Relaxed structures from a DFT study of these cases:
- bulk polar (Pca21) ZrO2; stress-free
- bulk fcc Al; stress-free
- a shorted capacitor of polar (Pca21) ZrO2 (111) between Al(111) electrodes; 6 cation planes thick, fcc Al strained to fit the film, abrupt single-domain model

They can include metastable forms, forms that only their symmetry keeps from distorting, and reference structures, such as a clean host or a free molecule. Many lattices were held, and may come from another functional. Learned potentials proposed many of the starting structures, and made any amorphous part.

A periodic stack of film and electrode (35 Al, 48 O and 24 Zr atoms), relaxed in r2SCAN+rVV10 with its third lattice vector free:
107
Lattice="-3.5037 6.2559 0 -7.3049 0 0 -2.4904 -1.3477 30.3455" pbc="T T T"
Zr -8.986 3.286 0.128
O -3.436 2.024 0.47
O -7.04 3.053 0.929
O -9.105 5.355 0.886
O -0.642 0.449 1.641
O -4.627 3.738 1.928
O -3.402 0.015 2.085
O -9.186 3.24 2.27
O -5.536 1.182 2.76
Zr -3.564 2.048 2.757
Zr -7.329 2.128 2.858
Zr -8.739 5.302 2.969
Zr -5.204 5.379 3.031
O -6.994 4.14 3.477
O -1.746 1.22 3.789
O -10.56 5.127 3.853
O -4.128 2.551 4.639
O -8.144 5.876 4.937
O -6.887 2.145 5.056
O -5.389 5.361 5.18
O -9.04 3.318 5.681
Zr -7.066 4.176 5.727
Zr -3.54 4.253 5.822
Zr -1.434 1.183 5.903
Zr -5.207 1.255 6.012
O -7.017 0.007 6.43
O -3.237 0.997 6.827
O -5.253 3.368 6.761
O -7.642 4.682 7.612
O -8.13 1.767 7.879
O -10.385 4.267 8.009
O -5.386 1.233 8.15
O -5.238 5.447 8.64
Zr -7.074 0.049 8.685
Zr -3.543 0.116 8.793
Zr -4.928 3.313 8.861
Zr -8.706 3.388 8.981
O -3.206 2.13 9.395
O -8.766 5.494 9.743
O -6.73 3.141 9.797
O -7.658 0.573 10.557
O -4.308 3.916 10.811
O -3.081 0.116 10.981
O -8.88 3.378 11.125
O -5.23 1.306 11.573
Zr -3.278 2.181 11.627
Zr -7.029 2.243 11.732
Zr -8.413 5.436 11.858
Zr -4.901 5.5 11.941
O -6.687 4.252 12.4
O -8.783 1.379 12.669
O -10.231 5.343 12.773
O -3.936 2.791 13.422
O -4.273 -0.176 13.86
O -6.572 2.183 13.918
O -5.099 5.517 14.076
O -8.652 3.561 14.435
Zr -6.737 4.284 14.633
Zr -8.397 1.332 14.709
Zr -10.527 4.313 14.664
Zr -4.931 1.366 14.962
O -6.855 0.084 15.475
O -2.905 1.768 15.588
O -4.939 3.499 15.649
Al -7.692 -0.041 17.358
Al -9.916 1.686 17.404
Al -4.709 3.55 17.486
Al -7.325 2.643 17.597
Al -6.747 5.313 17.595
Al -9.367 4.355 17.763
Al -5.202 0.882 17.889
Al -8.366 1.45 19.945
Al -5.134 5.029 19.925
Al -6.353 -0.352 20.027
Al -3.647 0.541 20.013
Al -5.75 2.376 20.033
Al -10.44 3.207 19.991
Al -7.789 4.137 19.995
Al -4.774 -0.594 22.341
Al -9.417 0.292 22.347
Al -4.18 2.065 22.348
Al -8.836 2.958 22.346
Al -10.902 4.744 22.333
Al -6.796 1.197 22.356
Al -6.217 3.886 22.385
Al -3.193 -0.848 24.66
Al -7.848 0.056 24.659
Al -5.219 0.921 24.743
Al -9.912 1.824 24.741
Al -7.247 2.702 24.698
Al -4.649 3.575 24.709
Al -9.353 4.481 24.671
Al -8.952 -1.139 26.881
Al -7.801 4.237 26.911
Al -6.306 -0.22 27.021
Al -8.356 1.55 27.023
Al -10.43 3.319 27.327
Al -3.687 0.57 27.473
Al -5.825 2.497 27.55
O -10.458 3.254 29.129
O -3.587 0.338 29.293
O -5.86 2.842 29.417
O -8.147 -0.15 29.79
O -8.05 3.988 30.103
Zr -6.079 4.906 30.1
Zr -7.704 1.842 30.308
Zr -9.911 4.906 30.306
